Relaxed structures: YPd3Ga4

In YPd3Ga4, every Pd atom was replaced by Zn or Pt. Each began in the structure of YPd3Ga4, and the atoms and the lattice relaxed within its symmetry.

YPd3Ga4 (P4/mmm), relaxed in r2SCAN+SOC (our DFT code) (doubtful: the k-mesh, or the interpolation on it, may be too coarse):
{"group": "P4/mmm", "cell": {"a": 4.101, "c": 8.605}, "sites": [["Ga", "4i", 0, 0.5, 0.3235], ["Pd", "1b", 0, 0, 0.5], ["Pd", "2h", 0.5, 0.5, 0.1532], ["Y", "1a", 0, 0, 0]]}

YPd3Ga4 (P4/mmm), relaxed in r2SCAN-L (VASP) (doubtful: the k-mesh, or the interpolation on it, may be too coarse):
{"group": "P4/mmm", "cell": {"a": 4.069, "c": 8.83}, "sites": [["Ga", "4i", 0, 0.5, 0.3225], ["Pd", "1b", 0, 0, 0.5], ["Pd", "2h", 0.5, 0.5, 0.1497], ["Y", "1a", 0, 0, 0]]}

YPd3Ga4 (P4/mmm), relaxed in HSE06 (our DFT code) (doubtful: the k-mesh, or the interpolation on it, may be too coarse):
{"group": "P4/mmm", "cell": {"a": 4.101, "c": 8.657}, "sites": [["Ga", "4i", 0, 0.5, 0.3246], ["Pd", "1b", 0, 0, 0.5], ["Pd", "2h", 0.5, 0.5, 0.1536], ["Y", "1a", 0, 0, 0]]}

YZn3Ga4 (P4/mmm), relaxed in PBEsol (our DFT code):
{"group": "P4/mmm", "cell": {"a": 4.279, "c": 7.686}, "sites": [["Ga", "4i", 0, 0.5, 0.3202], ["Y", "1a", 0, 0, 0], ["Zn", "1b", 0, 0, 0.5], ["Zn", "2h", 0.5, 0.5, 0.1509]]}

YZn3Ga4 (P4/mmm), relaxed in r2SCAN+SOC (our DFT code):
{"group": "P4/mmm", "cell": {"a": 4.303, "c": 7.722}, "sites": [["Ga", "4i", 0, 0.5, 0.3211], ["Y", "1a", 0, 0, 0], ["Zn", "1b", 0, 0, 0.5], ["Zn", "2h", 0.5, 0.5, 0.1513]]}

YZn3Ga4 (P4/mmm), relaxed in r2SCAN-L (VASP):
{"group": "P4/mmm", "cell": {"a": 4.312, "c": 7.706}, "sites": [["Ga", "4i", 0, 0.5, 0.3203], ["Y", "1a", 0, 0, 0], ["Zn", "1b", 0, 0, 0.5], ["Zn", "2h", 0.5, 0.5, 0.1516]]}

YZn3Ga4 (P4/mmm), relaxed in HSE06 (our DFT code):
{"group": "P4/mmm", "cell": {"a": 4.345, "c": 7.777}, "sites": [["Ga", "4i", 0, 0.5, 0.3217], ["Y", "1a", 0, 0, 0], ["Zn", "1b", 0, 0, 0.5], ["Zn", "2h", 0.5, 0.5, 0.1514]]}

YPt3Ga4 (P4/mmm), relaxed in PBEsol (our DFT code):
{"group": "P4/mmm", "cell": {"a": 4.01, "c": 8.907}, "sites": [["Ga", "4i", 0, 0.5, 0.3221], ["Pt", "1b", 0, 0, 0.5], ["Pt", "2h", 0.5, 0.5, 0.1476], ["Y", "1a", 0, 0, 0]]}

YPt3Ga4 (P4/mmm), relaxed in r2SCAN+SOC (our DFT code):
{"group": "P4/mmm", "cell": {"a": 4.045, "c": 8.848}, "sites": [["Ga", "4i", 0, 0.5, 0.3229], ["Pt", "1b", 0, 0, 0.5], ["Pt", "2h", 0.5, 0.5, 0.1495], ["Y", "1a", 0, 0, 0]]}

YPt3Ga4 (P4/mmm), relaxed in r2SCAN-L (VASP):
{"group": "P4/mmm", "cell": {"a": 4.021, "c": 9.071}, "sites": [["Ga", "4i", 0, 0.5, 0.3222], ["Pt", "1b", 0, 0, 0.5], ["Pt", "2h", 0.5, 0.5, 0.1473], ["Y", "1a", 0, 0, 0]]}

YPt3Ga4 (P4/mmm), relaxed in HSE06 (our DFT code):
{"group": "P4/mmm", "cell": {"a": 4.037, "c": 8.949}, "sites": [["Ga", "4i", 0, 0.5, 0.3232], ["Pt", "1b", 0, 0, 0.5], ["Pt", "2h", 0.5, 0.5, 0.1495], ["Y", "1a", 0, 0, 0]]}
